Relaxed surfaces of Mo2O3 (Pbcn)

Miller indices refer to the conventional cell with roughly a = 7.7 Å, b = 5.4 Å, c = 5.6 Å. A slab's termination, or an adsorbate's site, needn't be the most stable one. Unless it was free, the lattice is the bulk crystal's, which may come from another functional.

A (100) slab with CO added as an adsorbate (1 C, 16 Mo and 25 O atoms), relaxed in r2SCAN+U with the first 12 atoms held:
42
Lattice="5.4273 5.6098 0 -5.4273 5.6098 0 0 0 20.7191" pbc="T T F"
O 0.521 2.126 6.08
O -0.535 4.931 6.079
O 0.523 7.734 6.08
O -0.534 10.539 6.078
Mo -1.269 3.047 6.483
Mo -4.173 5.852 6.483
Mo 1.256 5.85 6.482
Mo -1.267 8.655 6.482
O -2.997 4.222 7.133
O 2.433 4.222 7.131
O -2.444 7.027 7.133
O 2.983 7.025 7.133
Mo 1.361 2.62 7.946
Mo -1.373 5.424 7.947
Mo 1.362 8.228 7.947
Mo 4.051 5.426 7.96
O 0.574 0.614 8.399
O -0.584 3.416 8.394
O 0.57 6.224 8.392
O -0.583 9.026 8.396
O -3.29 3.417 9.816
O 2.14 3.413 9.815
O -2.139 6.222 9.82
O 3.307 6.202 9.857
Mo -1.35 2.6 10.261
Mo -4.08 5.422 10.267
Mo 1.359 5.425 10.254
Mo -1.348 8.224 10.265
O 0.265 1.404 11.098
O -0.273 4.211 11.075
O 0.273 7.017 11.079
O -0.288 9.844 11.073
Mo 1.454 3.039 11.724
Mo -1.451 5.837 11.729
Mo 1.438 8.649 11.72
Mo 4.02 5.836 11.852
O -3.245 4.918 12.134
O 2.21 4.926 12.103
O -2.187 7.724 12.134
O 3.232 7.716 12.115
C 4.692 5.559 13.845
O 5.039 5.414 14.917

A (100) slab with H2O added as an adsorbate (2 H, 16 Mo and 25 O atoms), relaxed in r2SCAN+U with the first 12 atoms held:
43
Lattice="5.4273 5.6098 0 -5.4273 5.6098 0 0 0 20.7191" pbc="T T F"
O 0.521 2.126 6.08
O -0.535 4.931 6.079
O 0.523 7.734 6.08
O -0.534 10.539 6.078
Mo -1.269 3.047 6.483
Mo -4.173 5.852 6.483
Mo 1.256 5.85 6.482
Mo -1.267 8.655 6.482
O -2.997 4.222 7.133
O 2.433 4.222 7.131
O -2.444 7.027 7.133
O 2.983 7.025 7.133
Mo -1.377 5.424 7.948
Mo 4.055 5.423 7.946
Mo 1.358 8.228 7.948
Mo 1.368 2.622 7.958
O 0.575 0.609 8.397
O -0.589 3.41 8.398
O 0.565 6.224 8.392
O -0.584 9.029 8.396
O -3.29 3.411 9.826
O 2.14 3.428 9.823
O -2.156 6.221 9.817
O 3.282 6.229 9.821
Mo -1.349 2.614 10.251
Mo -4.085 5.417 10.263
Mo 1.335 5.419 10.263
Mo -1.381 8.228 10.271
O -0.32 4.245 11.048
O 0.254 1.399 11.056
O 0.262 7.029 11.09
O -0.271 9.805 11.089
Mo 3.97 5.806 11.713
Mo -1.476 5.873 11.739
Mo 1.457 8.645 11.736
Mo 1.351 3.061 11.775
O -3.256 4.92 12.148
O 2.162 4.946 12.134
O -2.241 7.743 12.127
O 3.295 7.742 12.196
H -0.923 2.644 13.127
O -0.033 2.914 13.556
H 0.155 2.285 14.257

A (100) slab with H2O added as an adsorbate (2 H, 16 Mo and 25 O atoms), relaxed in r2SCAN+U with the first 12 atoms held:
43
Lattice="5.4273 5.6098 0 -5.4273 5.6098 0 0 0 20.7191" pbc="T T F"
O 0.521 2.126 6.08
O -0.535 4.931 6.079
O 0.523 7.734 6.08
O -0.534 10.539 6.078
Mo -1.269 3.047 6.483
Mo -4.173 5.852 6.483
Mo 1.256 5.85 6.482
Mo -1.267 8.655 6.482
O -2.997 4.222 7.133
O 2.433 4.222 7.131
O -2.444 7.027 7.133
O 2.983 7.025 7.133
Mo -1.376 5.427 7.947
Mo 1.374 2.625 7.961
Mo 4.052 5.42 7.951
Mo 1.356 8.226 7.95
O 0.572 0.612 8.391
O -0.591 3.407 8.396
O 0.568 6.22 8.394
O -0.585 9.027 8.395
O -3.289 3.405 9.838
O 2.139 3.436 9.812
O -2.164 6.218 9.813
O 3.295 6.222 9.854
Mo -1.333 2.623 10.224
Mo -4.086 5.427 10.248
Mo 1.34 5.405 10.275
Mo -1.405 8.222 10.264
O 0.248 1.404 11.027
O -0.334 4.254 11.026
O 0.254 7.03 11.098
O -0.282 9.804 11.072
Mo 4.009 5.792 11.741
Mo -1.483 5.873 11.741
Mo 1.404 8.678 11.734
Mo 1.323 3.051 11.835
O -3.276 4.925 12.136
O 2.183 4.952 12.14
O -2.244 7.742 12.119
O 3.291 7.765 12.234
H -1.416 2.532 12.869
O 0.015 2.729 13.461
H 0.212 3.093 14.325

A (100) slab (16 Mo and 24 O atoms), relaxed in r2SCAN+U with the first 12 atoms held:
40
Lattice="5.4273 5.6098 0 -5.4273 5.6098 0 0 0 20.7191" pbc="T T F"
O 0.521 2.126 6.08
O -0.535 4.931 6.079
O 0.523 7.734 6.08
O -0.534 10.539 6.078
Mo -1.269 3.047 6.483
Mo -4.173 5.852 6.483
Mo 1.256 5.85 6.482
Mo -1.267 8.655 6.482
O -2.997 4.222 7.133
O 2.433 4.222 7.131
O -2.444 7.027 7.133
O 2.983 7.025 7.133
Mo 1.361 2.62 7.949
Mo -1.374 5.425 7.949
Mo 4.054 5.424 7.948
Mo 1.361 8.229 7.949
O 0.571 0.614 8.397
O -0.583 3.419 8.396
O 0.57 6.223 8.396
O -0.583 9.028 8.396
O -3.297 3.422 9.82
O 2.132 3.419 9.821
O -2.142 6.223 9.821
O 3.282 6.225 9.82
Mo -1.354 2.621 10.268
Mo -4.086 5.427 10.269
Mo 1.339 5.426 10.268
Mo -1.352 8.23 10.269
O 0.269 1.418 11.084
O -0.283 4.223 11.085
O 0.27 7.027 11.085
O -0.282 9.833 11.083
Mo 1.444 3.048 11.733
Mo -1.459 5.852 11.735
Mo 3.968 5.852 11.733
Mo 1.447 8.656 11.734
O -3.248 4.93 12.139
O 2.178 4.931 12.139
O -2.193 7.735 12.137
O 3.235 7.735 12.141
